Relaxed structures: Fm-3m LuS(100) on Fm-3m Cu(100)

4 cells of LuS(100) on 9 of Cu(100), with [01-1] along [011]; the film is strained by +0.3% and +0.3% in the plane and +0.2% along its normal. The learned potential PET-MAD placed the film on the substrate, for up to three pairs of terminations. DFT then relaxed up to 6 Å on each side of the interface, with the rest of the substrate held and the rest of the film rigid, and the same atoms of each slab alone.

The interface (63 Cu, 20 Lu and 20 S atoms), relaxed in r2SCAN+rVV10:
103
Lattice="7.5718 0 0 0 7.5718 0 0 0 38.4" pbc="T T F"
Cu 0 2.523 7.207
Cu 2.524 2.523 7.207
Cu 5.048 2.523 7.207
Cu 0 5.047 7.207
Cu 2.524 5.047 7.207
Cu 5.048 5.047 7.207
Cu 0 7.57 7.207
Cu 2.524 7.57 7.207
Cu 5.048 7.57 7.207
Cu 1.261 1.261 8.925
Cu 3.785 1.261 8.925
Cu 6.309 1.261 8.925
Cu 1.261 3.784 8.925
Cu 3.785 3.784 8.925
Cu 6.309 3.784 8.925
Cu 1.261 6.308 8.925
Cu 3.785 6.308 8.925
Cu 6.309 6.308 8.925
Cu 0.001 0.001 10.703
Cu 2.525 0.001 10.703
Cu 5.048 0.001 10.703
Cu 0.001 2.525 10.703
Cu 2.525 2.525 10.703
Cu 5.048 2.525 10.703
Cu 0.001 5.049 10.703
Cu 2.525 5.049 10.703
Cu 5.048 5.049 10.703
Cu 1.262 1.262 12.457
Cu 3.786 1.262 12.457
Cu 6.31 1.262 12.457
Cu 1.262 3.786 12.457
Cu 3.786 3.786 12.457
Cu 6.31 3.786 12.457
Cu 1.262 6.31 12.457
Cu 3.786 6.31 12.457
Cu 6.31 6.31 12.457
Cu 0.018 0.018 14.241
Cu 2.506 0.019 14.241
Cu 5.048 0.026 14.247
Cu 0.017 2.509 14.24
Cu 2.507 2.509 14.241
Cu 5.048 2.504 14.249
Cu 0.024 5.044 14.248
Cu 2.5 5.044 14.248
Cu 5.048 5.043 14.246
Cu 3.756 6.336 15.947
Cu 6.339 6.336 15.948
Cu 3.74 1.269 16.039
Cu 6.357 1.268 16.04
Cu 3.755 3.754 15.965
Cu 6.342 3.754 15.965
Cu 1.261 6.349 16.033
Cu 1.262 1.27 16.134
Cu 1.262 3.735 16.052
Cu 5.048 5.052 17.55
Cu 5.049 2.539 17.706
Cu 2.54 5.049 17.692
Cu 7.556 5.048 17.694
Cu 5.048 7.556 17.669
Cu 2.539 2.537 17.936
Cu 7.559 2.535 17.939
Cu 2.54 7.557 17.878
Cu 7.556 7.555 17.881
Lu 5.057 4.901 20.128
Lu 5.057 1.121 20.183
Lu 1.27 4.894 20.188
Lu 1.27 1.126 20.276
S 3.164 3.009 20.466
S 6.949 3.01 20.466
S 3.159 6.8 20.475
S 6.954 6.799 20.475
S 1.271 1.119 23.009
S 5.056 1.12 22.989
S 1.27 4.906 22.99
S 5.056 4.905 22.975
Lu 3.154 3.005 23.091
Lu 6.959 3.005 23.091
Lu 3.156 6.806 23.095
Lu 6.957 6.806 23.095
Lu 1.271 1.12 25.72
Lu 5.056 1.12 25.72
S 3.164 3.013 25.72
S 6.949 3.013 25.72
Lu 1.271 4.906 25.72
Lu 5.056 4.906 25.72
S 3.164 6.799 25.72
S 6.949 6.799 25.72
S 1.27 1.121 28.354
S 5.056 1.121 28.354
Lu 3.164 3.013 28.414
Lu 6.95 3.013 28.414
S 1.27 4.907 28.354
S 5.056 4.907 28.354
Lu 3.164 6.799 28.414
Lu 6.95 6.799 28.414
Lu 1.273 1.117 30.916
Lu 5.059 1.117 30.916
Lu 1.273 4.903 30.916
Lu 5.059 4.903 30.916
S 3.166 3.012 31.233
S 6.952 3.012 31.233
S 3.166 6.798 31.233
S 6.952 6.798 31.233

The strained slab of Fm-3m LuS(100) alone (20 Lu and 20 S atoms), relaxed in r2SCAN+rVV10:
40
Lattice="7.5718 0 0 0 7.5718 0 0 0 25.6" pbc="T T F"
S 3.163 3.014 7.318
S 6.949 3.014 7.318
S 3.163 6.799 7.318
S 6.949 6.799 7.318
Lu 1.27 1.121 7.681
Lu 5.056 1.121 7.681
Lu 1.27 4.907 7.681
Lu 5.056 4.907 7.681
Lu 3.163 3.014 10.105
Lu 6.949 3.014 10.105
Lu 3.163 6.8 10.105
Lu 6.949 6.8 10.105
S 1.27 1.121 10.194
S 5.056 1.121 10.194
S 1.27 4.907 10.194
S 5.056 4.907 10.194
Lu 1.27 1.122 12.802
Lu 5.056 1.122 12.802
S 3.163 3.015 12.802
S 6.949 3.015 12.802
Lu 1.27 4.908 12.802
Lu 5.056 4.908 12.802
S 3.163 6.801 12.802
S 6.949 6.801 12.802
S 1.27 1.123 15.436
S 5.056 1.123 15.436
S 1.27 4.909 15.436
S 5.056 4.909 15.436
Lu 3.163 3.015 15.496
Lu 6.949 3.015 15.496
Lu 3.163 6.801 15.496
Lu 6.949 6.801 15.496
Lu 1.272 1.119 17.998
Lu 5.058 1.119 17.998
Lu 1.272 4.905 17.998
Lu 5.058 4.905 17.998
S 3.165 3.013 18.315
S 6.951 3.013 18.315
S 3.165 6.799 18.315
S 6.951 6.799 18.315
